Relaxed structures from a DFT study of Ni(cyclo[CCHCHCHCH])(NO) adsorbed on Al/Ni-terminated NiAl(110)

They can include metastable forms and reference structures, such as a clean host or a free molecule. Learned potentials proposed many of the starting structures, and made any amorphous part.

A slab (Al32C5H4NNi33O), relaxed in rev-vdW-DF2 with the first 32 atoms held:
76
Lattice="9.9787 0 0 -3.3262 9.408 0 0 0 25" pbc="T T F"
Ni 0 0 6
Al 2.495 0 6
Ni 4.989 0 6
Al 7.484 0 6
Al -0.832 2.352 6
Ni 1.663 2.352 6
Al 4.158 2.352 6
Ni 6.652 2.352 6
Ni -1.663 4.704 6
Al 0.832 4.704 6
Ni 3.326 4.704 6
Al 5.821 4.704 6
Al -2.495 7.056 6
Ni 0 7.056 6
Al 2.495 7.056 6
Ni 4.989 7.056 6
Al 0.832 1.176 8.037
Ni 3.326 1.176 8.037
Al 5.821 1.176 8.037
Ni 8.316 1.176 8.037
Ni 0 3.528 8.037
Al 2.495 3.528 8.037
Ni 4.989 3.528 8.037
Al 7.484 3.528 8.037
Al -0.832 5.88 8.037
Ni 1.663 5.88 8.037
Al 4.158 5.88 8.037
Ni 6.653 5.88 8.037
Ni -1.663 8.232 8.037
Al 0.832 8.232 8.037
Ni 3.326 8.232 8.037
Al 5.821 8.232 8.037
Al 2.499 0.004 10.026
Ni 9.973 0.009 10.046
Ni 1.694 2.369 10.02
Al 4.169 2.359 10.046
Al 0.832 4.702 10.017
Ni 3.324 4.718 10.049
Al 5.827 4.691 10.032
Ni -0.013 7.048 10.011
Al 2.485 7.036 10.034
Al -2.49 7.055 10.03
Al 4.157 9.391 10.043
Ni 5.009 0.008 10.053
Al -0.82 2.356 10.083
Ni 6.679 2.356 10.143
Ni -1.655 4.679 10.055
Ni 4.975 7.013 10.107
Ni 4.962 3.601 11.932
Ni 1.635 5.843 11.939
Ni 6.669 5.859 11.919
Ni -1.634 8.237 11.94
Ni 3.247 8.18 11.916
Ni 8.396 1.08 11.987
Ni 3.296 1.172 11.958
Ni 0.061 3.596 11.954
Al 0.867 1.197 12.133
Al 0.809 8.214 12.125
Al 5.89 8.199 12.128
Al 5.698 1.185 12.196
Al 2.511 3.535 12.188
Al -0.829 5.899 12.172
Al 7.492 3.597 12.378
Al 4.158 5.88 12.491
N 7.172 1.412 13.379
Ni 4.415 9.137 13.914
O 7.434 2.666 13.976
C 4.246 7.012 14.195
H 6.479 7.165 14.58
H 2.123 7.553 14.714
C 5.476 7.528 14.808
C 3.186 7.705 14.888
C 5.164 8.481 15.814
C 3.744 8.612 15.845
H 5.874 9.007 16.447
H 3.178 9.279 16.493

A slab (Al32C5H4NNi33O), relaxed in rev-vdW-DF2 with the first 32 atoms held:
76
Lattice="9.9787 0 0 -3.3262 9.408 0 0 0 25" pbc="T T F"
Ni 0 0 6
Al 2.495 0 6
Ni 4.989 0 6
Al 7.484 0 6
Al -0.832 2.352 6
Ni 1.663 2.352 6
Al 4.158 2.352 6
Ni 6.652 2.352 6
Ni -1.663 4.704 6
Al 0.832 4.704 6
Ni 3.326 4.704 6
Al 5.821 4.704 6
Al -2.495 7.056 6
Ni 0 7.056 6
Al 2.495 7.056 6
Ni 4.989 7.056 6
Al 0.832 1.176 8.037
Ni 3.326 1.176 8.037
Al 5.821 1.176 8.037
Ni 8.316 1.176 8.037
Ni 0 3.528 8.037
Al 2.495 3.528 8.037
Ni 4.989 3.528 8.037
Al 7.484 3.528 8.037
Al -0.832 5.88 8.037
Ni 1.663 5.88 8.037
Al 4.158 5.88 8.037
Ni 6.653 5.88 8.037
Ni -1.663 8.232 8.037
Al 0.832 8.232 8.037
Ni 3.326 8.232 8.037
Al 5.821 8.232 8.037
Al 2.519 0.04 10.035
Ni 5.026 0.013 10.038
Ni 6.641 2.34 10.013
Al 9.148 2.312 10.029
Al 4.163 2.383 10.024
Al 5.798 4.677 10.021
Ni 8.316 4.667 10.032
Al 7.464 7.018 10.03
Ni -0.002 7.075 10.046
Al 4.188 9.396 10.027
Ni 1.667 2.361 10.056
Al 0.847 4.737 10.082
Ni 3.295 4.744 10.102
Ni 5 7.046 10.064
Al 2.488 7.055 10.101
Ni -3.291 9.381 10.171
Ni 8.3 1.14 11.943
Ni 3.411 1.267 11.93
Ni -0.024 3.474 11.91
Ni 6.609 5.735 11.925
Ni -1.599 8.186 11.86
Ni 4.991 3.519 11.983
Ni 3.4 8.283 11.973
Al -0.853 5.807 12.089
Al 0.84 8.264 12.13
Al 5.845 1.185 12.183
Al 2.501 3.536 12.178
Al 7.485 3.461 12.159
Ni 1.698 5.889 12.185
Al 4.185 5.884 12.199
Al 0.851 1.25 12.304
Al 5.847 8.179 12.34
N -2.537 8.451 13.489
O 0.877 0.402 13.918
C 0.891 6.372 13.925
Ni -1.069 7.361 13.951
H -0.396 4.583 14.444
H 1.752 8.398 14.493
C -0.123 5.617 14.658
C 1.001 7.627 14.672
C -0.625 6.394 15.746
C 0.071 7.644 15.746
H -1.362 6.07 16.477
H -0.063 8.451 16.462

A slab (Al32C5H4NNi33O), relaxed in rev-vdW-DF2 with the first 32 atoms held:
76
Lattice="9.9787 0 0 -3.3262 9.408 0 0 0 25" pbc="T T F"
Ni 0 0 6
Al 2.495 0 6
Ni 4.989 0 6
Al 7.484 0 6
Al -0.832 2.352 6
Ni 1.663 2.352 6
Al 4.158 2.352 6
Ni 6.652 2.352 6
Ni -1.663 4.704 6
Al 0.832 4.704 6
Ni 3.326 4.704 6
Al 5.821 4.704 6
Al -2.495 7.056 6
Ni 0 7.056 6
Al 2.495 7.056 6
Ni 4.989 7.056 6
Al 0.832 1.176 8.037
Ni 3.326 1.176 8.037
Al 5.821 1.176 8.037
Ni 8.316 1.176 8.037
Ni 0 3.528 8.037
Al 2.495 3.528 8.037
Ni 4.989 3.528 8.037
Al 7.484 3.528 8.037
Al -0.832 5.88 8.037
Ni 1.663 5.88 8.037
Al 4.158 5.88 8.037
Ni 6.653 5.88 8.037
Ni -1.663 8.232 8.037
Al 0.832 8.232 8.037
Ni 3.326 8.232 8.037
Al 5.821 8.232 8.037
Al 5.854 4.781 9.94
Al 7.476 0.012 10.031
Al 0.848 4.681 10.022
Al -2.487 7.046 10.034
Ni 0.021 7.017 10.006
Al -0.847 9.365 10.029
Ni 6.628 9.401 10.011
Ni 4.997 0.006 10.089
Al -0.817 2.334 10.059
Ni 1.716 2.33 10.094
Al 4.164 2.325 10.111
Ni 6.66 2.382 10.108
Ni 8.316 4.645 10.104
Ni 3.357 4.694 10.1
Al 2.506 7.047 10.053
Ni 4.968 7.065 10.063
Ni 5.309 3.697 11.838
Ni 1.705 5.817 11.948
Ni 8.291 1.166 11.977
Ni 0.06 3.5 11.959
Ni 6.686 5.903 11.955
Ni -1.69 8.146 11.978
Ni 3.324 8.276 11.973
Ni 3.145 0.838 12.066
Al -0.775 5.855 12.121
Al 5.818 8.241 12.149
Al 0.77 1.12 12.173
Al 5.81 1.186 12.226
Al 2.481 3.5 12.198
Al 0.85 8.095 12.157
Al 4.162 5.95 12.31
Al 7.7 3.507 12.644
N 4.087 3.144 13.168
O 4.375 1.696 13.373
Ni 5.181 4.366 14.041
C 7.21 3.988 14.533
H 7.274 6.26 14.47
C 6.812 5.355 14.863
H 6.338 2.072 15.309
C 6.369 3.16 15.343
C 5.745 5.337 15.815
C 5.457 3.97 16.099
H 5.26 6.204 16.257
H 4.694 3.605 16.783

A slab (Al32C5H4NNi33O), relaxed in rev-vdW-DF2 with the first 32 atoms held:
76
Lattice="9.9787 0 0 -3.3262 9.408 0 0 0 25" pbc="T T F"
Ni 0 0 6
Al 2.495 0 6
Ni 4.989 0 6
Al 7.484 0 6
Al -0.832 2.352 6
Ni 1.663 2.352 6
Al 4.158 2.352 6
Ni 6.652 2.352 6
Ni -1.663 4.704 6
Al 0.832 4.704 6
Ni 3.326 4.704 6
Al 5.821 4.704 6
Al -2.495 7.056 6
Ni 0 7.056 6
Al 2.495 7.056 6
Ni 4.989 7.056 6
Al 0.832 1.176 8.037
Ni 3.326 1.176 8.037
Al 5.821 1.176 8.037
Ni 8.316 1.176 8.037
Ni 0 3.528 8.037
Al 2.495 3.528 8.037
Ni 4.989 3.528 8.037
Al 7.484 3.528 8.037
Al -0.832 5.88 8.037
Ni 1.663 5.88 8.037
Al 4.158 5.88 8.037
Ni 6.653 5.88 8.037
Ni -1.663 8.232 8.037
Al 0.832 8.232 8.037
Ni 3.326 8.232 8.037
Al 5.821 8.232 8.037
Al 4.196 2.338 10.028
Al -0.802 2.378 10.035
Ni 1.702 2.352 10.03
Al 0.835 4.702 10.043
Al 5.832 4.706 10.045
Ni 8.307 4.721 10.012
Al 2.433 6.97 9.989
Al 7.468 7.063 10.026
Ni 0.008 0.001 10.089
Al 7.519 0.039 10.108
Ni 6.68 2.335 10.112
Ni 3.328 4.668 10.057
Ni 0 7.057 10.102
Ni 4.966 7.093 10.08
Al -0.816 9.402 10.053
Ni 1.69 9.389 10.092
Ni 3.284 7.995 11.83
Ni 3.403 1.183 11.957
Ni 5.022 3.514 11.977
Ni 0.053 3.558 11.975
Ni 6.649 5.913 11.981
Ni -1.711 8.215 11.968
Ni 8.569 1.437 12.077
Al 4.204 5.815 12.124
Al -0.879 5.875 12.113
Al 0.968 1.196 12.167
Al 5.856 1.203 12.248
Al 2.552 3.475 12.164
Al 7.508 3.599 12.181
Ni 1.63 5.735 12.158
Al 0.762 8.249 12.214
Al 5.812 8.257 12.271
N 3.379 9.233 13.276
O 8.184 0.006 13.44
Ni 2.466 7.764 13.989
C 1.745 5.847 14.096
H 3.857 5.177 14.609
H -0.156 6.972 14.65
C 3.001 5.817 14.832
C 0.893 6.758 14.853
C 2.969 6.782 15.866
C 1.66 7.369 15.887
H 3.79 7.035 16.533
H 1.306 8.118 16.592

A slab (Al32C5H4NNi33O), relaxed in rev-vdW-DF2 with the first 32 atoms held:
76
Lattice="9.9787 0 0 -3.3262 9.408 0 0 0 25" pbc="T T F"
Ni 0 0 6
Al 2.495 0 6
Ni 4.989 0 6
Al 7.484 0 6
Al -0.832 2.352 6
Ni 1.663 2.352 6
Al 4.158 2.352 6
Ni 6.652 2.352 6
Ni -1.663 4.704 6
Al 0.832 4.704 6
Ni 3.326 4.704 6
Al 5.821 4.704 6
Al -2.495 7.056 6
Ni 0 7.056 6
Al 2.495 7.056 6
Ni 4.989 7.056 6
Al 0.832 1.176 8.037
Ni 3.326 1.176 8.037
Al 5.821 1.176 8.037
Ni 8.316 1.176 8.037
Ni 0 3.528 8.037
Al 2.495 3.528 8.037
Ni 4.989 3.528 8.037
Al 7.484 3.528 8.037
Al -0.832 5.88 8.037
Ni 1.663 5.88 8.037
Al 4.158 5.88 8.037
Ni 6.653 5.88 8.037
Ni -1.663 8.232 8.037
Al 0.832 8.232 8.037
Ni 3.326 8.232 8.037
Al 5.821 8.232 8.037
Ni 4.981 0.01 10.049
Al 7.466 0.003 10.026
Al -0.829 2.343 10.04
Ni 1.656 2.35 10.014
Ni 6.645 2.358 10.042
Al 0.837 4.71 10.042
Al -2.476 7.054 10.043
Ni 0.014 7.053 10.032
Al -0.859 9.395 9.997
Al 4.142 2.394 10.075
Ni 3.344 4.716 10.085
Al 5.802 4.689 10.071
Ni 8.306 4.696 10.054
Al 2.509 7.073 10.077
Ni 5.018 7.092 10.095
Ni 6.593 9.37 10.145
Ni 3.221 1.105 11.906
Ni 6.701 5.859 11.938
Ni 8.294 1.156 11.994
Al 5.641 1.26 12.041
Ni 0.011 3.548 11.954
Ni 1.655 5.866 11.98
Ni -1.597 8.236 11.958
Al 0.824 1.19 12.138
Al 4.136 5.945 12.142
Ni 3.361 8.349 12.07
Al 2.453 3.517 12.155
Al 7.503 3.487 12.15
Ni 4.904 3.649 12.172
Al -0.816 5.883 12.175
Al 0.852 8.212 12.153
Al 6.016 8.109 12.405
N 4.353 9.365 13.386
Ni 6.997 1.582 13.95
C 5.486 3.103 13.965
O 5.366 8.668 14.044
H 4.181 1.329 14.475
H 7.192 4.505 14.495
C 5.066 1.925 14.7
C 6.666 3.571 14.701
C 5.965 1.686 15.796
C 6.936 2.722 15.813
H 5.884 0.87 16.511
H 7.728 2.854 16.545
